Relaxed structures: C2/c Ba2ZnO3(001) on P4mm BaTiO3(100)

2 cells of Ba2ZnO3(001) on 4 of BaTiO3(100), with [100] along [011]; the film is strained by +0.3% and −2.6% in the plane and +1.0% along its normal. The learned potential PET-MAD placed the film on the substrate, for up to three pairs of terminations. DFT then relaxed up to 6 Å on each side of the interface, with the rest of the substrate held and the rest of the film rigid, and the same atoms of each slab alone.

The strained slab of C2/c Ba2ZnO3(001) alone (24 Ba, 36 O and 12 Zn atoms), relaxed in r2SCAN+rVV10:
72
Lattice="3.9762 4.0379 0 -7.9523 8.0758 0 0 0 32" pbc="T T F"
O 2.871 4.892 7.133
O -3.094 6.911 7.133
Ba 1.068 3.143 7.454
Ba -4.896 5.163 7.454
O -0.393 4.976 8.314
O -6.357 6.995 8.314
Zn 0.037 0.109 8.485
Ba -2.33 2.518 8.537
Zn -1.951 6.166 8.484
Ba -4.317 8.575 8.537
O 0.112 1.812 9.645
O 2.821 3.051 9.634
O -3.143 5.071 9.635
O -1.876 7.869 9.645
Zn 1.74 1.897 10.76
Zn -0.248 7.954 10.76
Ba -0.612 4.29 10.925
Ba -2.6 10.347 10.925
O 0.957 6.422 11.145
O -5.007 8.44 11.145
Ba 2.925 4.759 11.874
Ba -3.038 6.778 11.874
O 1.031 2.753 12.413
O -0.957 8.81 12.413
O -1.518 5.085 13.252
O -3.506 11.142 13.252
Ba 0.575 7.08 13.774
Ba -5.389 9.099 13.774
O 2.552 5.432 14.518
O -3.412 7.451 14.518
Ba 0.12 3.544 14.767
Ba -1.868 9.601 14.767
Zn 3.726 3.907 14.895
Zn -2.238 5.926 14.895
O 2.608 2.74 15.979
O -3.357 4.759 15.979
O -0.6 6.03 16.008
O -6.564 8.049 16.008
Zn 1.466 1.624 17.096
Zn -0.522 7.681 17.096
Ba 1.839 5.303 17.229
Ba -4.125 7.322 17.229
O -0.064 2.788 17.477
O -2.052 8.845 17.477
Ba -1.656 4.818 18.221
Ba -3.644 10.875 18.221
O 0.38 7.014 18.734
O -5.585 9.033 18.734
O 2.587 4.332 19.588
O -3.377 6.351 19.588
Ba 0.644 2.453 20.119
Ba -1.344 8.51 20.119
O -0.984 4.462 20.845
O -2.972 10.519 20.845
Ba 1.109 6.032 21.06
Ba -4.855 8.05 21.06
Zn 3.466 3.663 21.25
Zn -2.498 5.682 21.25
O -0.427 1.276 22.329
O -2.415 7.333 22.329
O 2.335 2.586 22.4
O -3.629 4.605 22.4
Zn 1.25 1.362 23.517
Ba -1.134 3.726 23.463
Zn -0.738 7.419 23.517
Ba -3.122 9.783 23.463
O 0.406 5.833 23.684
O -5.558 7.851 23.684
Ba 2.231 4.346 24.555
Ba -3.733 6.365 24.555
O 0.512 2.498 24.876
O -1.476 8.555 24.876
